Relaxed surfaces of ZrGe (Pnma)

Miller indices refer to the conventional cell with roughly a = 7.1 Å, b = 3.9 Å, c = 5.4 Å. A slab's termination, or an adsorbate's site, needn't be the most stable one. Unless it was free, the lattice is the bulk crystal's, which may come from another functional.

A (001) slab (8 Ge and 8 Zr atoms), relaxed in RPBE:
16
Lattice="3.9676 0 0 0 7.1546 0 0 0 24.4719" pbc="T T F"
Ge 0.992 6.89 7.563
Zr 2.976 5.044 7.703
Ge 0.992 3.183 8.356
Zr 2.976 1.234 8.821
Zr 0.992 5.839 10.252
Ge 2.976 3.9 10.36
Ge 2.976 0.323 11.41
Zr 0.992 2.3 11.455
Zr 2.976 4.855 13.017
Ge 0.992 6.832 13.062
Ge 0.992 3.254 14.112
Zr 2.976 1.316 14.22
Zr 0.992 5.92 15.651
Ge 2.976 3.971 16.116
Zr 0.992 2.11 16.769
Ge 2.976 0.265 16.909

A (001) slab with H added as an adsorbate (16 Ge, 1 H and 16 Zr atoms), relaxed in RPBE with the first 16 atoms held:
33
Lattice="-7.9352 0 0 -3.9676 -7.1546 0 0 0 24.4719" pbc="T T F"
Ge -6.943 -0.265 6.313
Ge -2.976 -0.265 6.313
Zr -8.927 -2.11 6.453
Zr -4.959 -2.11 6.453
Ge -6.943 -3.971 7.106
Ge -2.976 -3.971 7.106
Zr -8.927 -5.92 7.571
Zr -4.959 -5.92 7.571
Zr -6.943 -1.316 9.002
Zr -2.976 -1.316 9.002
Ge -8.927 -3.254 9.11
Ge -4.959 -3.254 9.11
Ge -8.927 -6.832 10.16
Ge -4.959 -6.832 10.16
Zr -6.943 -4.855 10.205
Zr -2.976 -4.855 10.205
Zr -8.927 -2.291 11.739
Zr -4.96 -2.291 11.739
Ge -6.943 -0.318 11.819
Ge -2.976 -0.367 11.908
Ge -6.943 -3.902 12.844
Ge -2.976 -3.901 12.865
Zr -8.917 -5.854 12.965
Zr -4.97 -5.854 12.965
Zr -6.943 -1.171 14.413
Zr -2.976 -1.324 14.592
Ge -8.824 -3.217 14.703
Ge -5.062 -3.217 14.703
Zr -6.943 -5.074 15.524
Zr -2.976 -4.85 15.568
Ge -8.974 -6.837 15.689
Ge -4.913 -6.837 15.689
H -2.976 -2.804 16.178

A (001) slab with H added as an adsorbate (16 Ge, 1 H and 16 Zr atoms), relaxed in RPBE with the first 16 atoms held:
33
Lattice="-7.9352 0 0 -3.9676 -7.1546 0 0 0 24.4719" pbc="T T F"
Ge -6.943 -0.265 6.313
Ge -2.976 -0.265 6.313
Zr -8.927 -2.11 6.453
Zr -4.959 -2.11 6.453
Ge -6.943 -3.971 7.106
Ge -2.976 -3.971 7.106
Zr -8.927 -5.92 7.571
Zr -4.959 -5.92 7.571
Zr -6.943 -1.316 9.002
Zr -2.976 -1.316 9.002
Ge -8.927 -3.254 9.11
Ge -4.959 -3.254 9.11
Ge -8.927 -6.832 10.16
Ge -4.959 -6.832 10.16
Zr -6.943 -4.855 10.205
Zr -2.976 -4.855 10.205
Zr -8.927 -2.286 11.718
Zr -4.959 -2.294 11.779
Ge -6.941 -0.319 11.822
Ge -2.978 -0.319 11.822
Ge -6.933 -3.902 12.872
Ge -2.986 -3.902 12.872
Zr -4.959 -5.858 12.993
Zr -8.927 -5.84 12.982
Zr -6.997 -1.237 14.408
Zr -2.922 -1.237 14.408
Ge -8.927 -3.221 14.619
Ge -4.959 -3.237 14.924
Ge -8.927 -7.037 15.561
Zr -7.094 -5.03 15.629
Zr -2.825 -5.03 15.629
Ge -4.959 -6.809 15.677
H -8.927 -4.775 16.713

A (001) slab (16 Ge and 16 Zr atoms), relaxed in RPBE with the first 16 atoms held:
32
Lattice="-7.9352 0 0 -3.9676 -7.1546 0 0 0 24.4719" pbc="T T F"
Ge -6.943 -0.265 6.313
Ge -2.976 -0.265 6.313
Zr -8.927 -2.11 6.453
Zr -4.959 -2.11 6.453
Ge -6.943 -3.971 7.106
Ge -2.976 -3.971 7.106
Zr -8.927 -5.92 7.571
Zr -4.959 -5.92 7.571
Zr -6.943 -1.316 9.002
Zr -2.976 -1.316 9.002
Ge -8.927 -3.254 9.11
Ge -4.959 -3.254 9.11
Ge -8.927 -6.832 10.16
Ge -4.959 -6.832 10.16
Zr -6.943 -4.855 10.205
Zr -2.976 -4.855 10.205
Zr -8.927 -2.303 11.768
Zr -4.96 -2.303 11.768
Ge -6.943 -0.326 11.814
Ge -2.976 -0.327 11.814
Ge -6.943 -3.904 12.863
Ge -2.976 -3.904 12.864
Zr -8.927 -5.843 12.973
Zr -4.96 -5.843 12.973
Zr -6.943 -1.239 14.402
Zr -2.976 -1.239 14.402
Ge -8.927 -3.188 14.867
Ge -4.96 -3.188 14.867
Zr -6.943 -5.047 15.523
Zr -2.976 -5.046 15.523
Ge -8.928 -6.891 15.658
Ge -4.959 -6.891 15.658
